Relaxed crystal structures

Ba2P7Te (C2/m), relaxed in r2SCAN+rVV10:
{"group": "I2/m", "cell": {"a": 10.487, "b": 6.851, "c": 15.086, "beta": 90.85}, "sites": [["Ba", "4i", -0.0069, 0, 0.2097], ["Ba", "4i", 0.2246, 0.5, -0.0121], ["Te", "4i", 0.1322, 0, 0.0043], ["P", "4i", 0.0361, 0.5, 0.1785], ["P", "8j", 0.105, 0.2586, 0.3696], ["P", "4i", 0.1751, 0.5, 0.2904], ["P", "4i", 0.8615, 0.5, 0.2519], ["P", "8j", 0.9102, 0.334, 0.3808]]}

Ba4Ca5P6 (P31m), relaxed in r2SCAN+rVV10:
{"group": "P31m", "cell": {"a": 8.388, "c": 7.774}, "sites": [["Ba", "3c", 0.3368, 0, 0], ["Ba", "1a", 0, 0, 0.6509], ["Ca", "2b", "1/3", "2/3", 0.6365], ["Ca", "3c", 0.663, 0, 0.3568], ["P", "1a", 0, 0, 0.2389], ["P", "2b", "1/3", "2/3", 0.2557], ["P", "3c", 0.6437, 0, 0.7416]]}
